Relaxed surfaces of LaMg3Sb3 (R-3)

Miller indices refer to the conventional cell with roughly a = 8.2 Å, c = 22.7 Å. A slab's termination, or an adsorbate's site, needn't be the most stable one. Unless it was free, the lattice is the bulk crystal's, which may come from another functional.

A (11-23) slab (6 La, 18 Mg and 18 Sb atoms), relaxed in r2SCAN+rVV10:
42
Lattice="8.8873 0 0 3.7111 13.5691 0 0 0 25.0501" pbc="T T F"
Mg 6.81 12.727 8.109
Mg 5.637 8.247 8.31
Mg 4.157 3.673 8.358
Sb 3.62 6.379 8.496
Sb 2.252 1.725 8.614
Sb 4.78 10.88 8.624
Sb 9.331 12.01 8.924
La 10.875 9.142 9.039
La 8.34 0.187 9.08
Sb 6.715 2.908 9.239
Sb 8.131 7.59 9.267
Mg 6.166 5.619 9.959
Mg 4.788 0.961 10.073
Mg 7.44 10.243 10.102
Mg 3.136 6.362 11.312
Mg 1.871 1.999 11.427
Mg 4.306 10.95 11.481
Sb 8.765 0.044 12.197
Sb 11.234 9.029 12.162
Sb 9.96 4.585 12.269
La 7.135 2.931 12.507
La 8.394 7.406 12.543
Sb 5.569 5.751 12.781
Sb 4.294 1.308 12.888
Sb 6.763 10.293 12.853
Mg 4.771 8.338 13.623
Mg 6.046 12.956 13.569
Mg 3.505 3.975 13.738
Mg 8.088 0.093 14.948
Mg 10.741 9.376 14.978
Mg 9.363 4.718 15.091
Sb 7.398 2.747 15.783
Sb 8.813 7.429 15.811
La 4.654 1.195 16.011
La 7.188 10.15 15.97
Sb 9.909 11.896 16.126
Sb 4.389 8.612 16.436
Sb 5.572 13.026 16.427
Sb 3.021 3.958 16.554
Mg 1.004 2.09 16.741
Mg 2.484 6.664 16.692
Mg 3.542 11.179 16.941

A (10-11) slab (4 La, 12 Mg and 12 Sb atoms), relaxed in r2SCAN+rVV10:
28
Lattice="8.1218 0 0 -4.0609 7.9053 0 0 0 28.001" pbc="T T F"
Sb 1.268 1.106 7.726
Mg 6.827 0.248 8.365
Mg -2.933 6.472 8.826
Sb 2.606 5.39 8.954
La 0.135 3.444 9.592
Sb 5.404 1.848 10.126
Mg 2.692 0.933 10.186
Mg 1.362 6.931 11.016
Sb -1.336 6.018 11.097
La 4.065 4.33 11.729
Sb 1.412 2.475 12.311
Mg 6.825 1.664 12.631
Mg -2.622 7.595 13.11
Sb 2.77 6.793 13.48
Sb 5.352 3.198 14.521
Mg 2.622 2.397 14.891
Mg 5.358 0.422 15.37
Sb -1.412 7.517 15.69
La 4.057 5.661 16.272
Sb 1.336 3.974 16.904
Mg -1.362 3.06 16.985
Mg 1.369 1.153 17.815
Sb 6.779 0.238 17.875
La -0.135 6.547 18.409
Sb 5.516 4.601 19.048
Mg 2.933 3.519 19.175
Mg 5.356 1.838 19.636
Sb 2.792 0.981 20.275

A (0001) slab (4 La, 12 Mg and 12 Sb atoms), relaxed in r2SCAN+rVV10:
28
Lattice="8.1218 0 0 -4.0609 7.0337 0 0 0 30.7619" pbc="T T F"
La 0 0 8.306
Sb -1.339 2.323 9.673
Sb 2.718 4.712 9.673
Sb -1.379 7.032 9.673
Mg 5.338 0.002 10.595
Mg 1.394 2.41 10.595
Mg 5.451 4.622 10.595
Mg -1.31 2.272 12.603
Mg 2.748 4.763 12.603
Mg -1.438 7.032 12.603
Sb 5.353 0.001 13.503
Sb 1.385 2.397 13.503
Sb 5.444 4.635 13.503
La 4.061 2.345 15.383
La 0 4.689 15.379
Sb -1.383 2.398 17.259
Sb 2.676 4.637 17.259
Sb -1.292 7.033 17.259
Mg 5.499 0.001 18.159
Mg 1.313 2.271 18.159
Mg 5.371 4.761 18.159
Mg -1.39 2.412 20.167
Mg 2.667 4.624 20.167
Mg -1.277 7.032 20.167
Sb 5.44 0.002 21.089
Sb 1.343 2.321 21.089
Sb 5.4 4.71 21.089
La 0 0 22.455

A (11-26) slab (8 La, 24 Mg and 24 Sb atoms), relaxed in r2SCAN+rVV10:
56
Lattice="12.0395 0 0 -5.479 12.9566 0 0 0 26.6826" pbc="T T F"
La 0.124 5.116 8.095
Sb 2.881 3.821 8.173
Mg 1.32 10.79 8.203
Sb -0.895 12.338 8.156
Sb 0.928 8.016 8.264
Mg 5.036 2.026 8.412
Mg 3.308 6.573 8.452
Sb 3.494 11.615 9.758
Sb 7.127 2.903 10.102
Sb 5.247 7.402 10.177
Mg 6.488 0.063 10.343
Mg 4.865 4.604 10.427
Mg 2.843 8.958 10.503
Mg -2.101 11.829 10.614
La 9.932 1.535 10.733
Mg 1.702 3.149 10.711
La 6.359 10.331 10.724
Mg -0.45 7.541 10.76
Sb 0.94 0.417 10.991
Sb -0.799 4.648 10.99
Sb -2.748 9.079 10.995
Sb 3.437 3.963 12.85
Sb 1.446 8.233 12.868
Sb -0.293 12.613 12.889
Mg -0.951 9.855 13.082
Mg 2.766 1.177 13.186
Mg 1.039 5.418 13.162
La 6.374 2.651 13.306
La 4.513 7.044 13.376
Mg 9.847 4.277 13.521
Mg 8.12 8.518 13.496
Mg 6.359 12.797 13.601
Sb 9.44 1.462 13.814
Sb 7.45 5.731 13.833
Sb 5.701 10.038 13.794
Sb 1.595 0.616 15.688
Sb -0.354 5.047 15.692
Sb -2.092 9.278 15.692
Mg -0.703 2.154 15.923
La 0.955 8.16 15.949
Mg 9.184 6.545 15.972
La -0.951 12.321 15.958
Mg -4.531 10.823 16.068
Mg 8.043 0.737 16.18
Mg 6.021 5.091 16.255
Mg 4.398 9.631 16.34
Sb 5.639 2.292 16.506
Sb 3.76 6.792 16.581
Sb 1.914 11.036 16.925
Mg 7.578 3.122 18.231
Mg 5.85 7.669 18.271
Sb 9.958 1.679 18.419
Sb 8.005 5.874 18.51
Sb 6.303 10.314 18.527
Mg 4.087 11.861 18.479
La -1.277 4.579 18.588
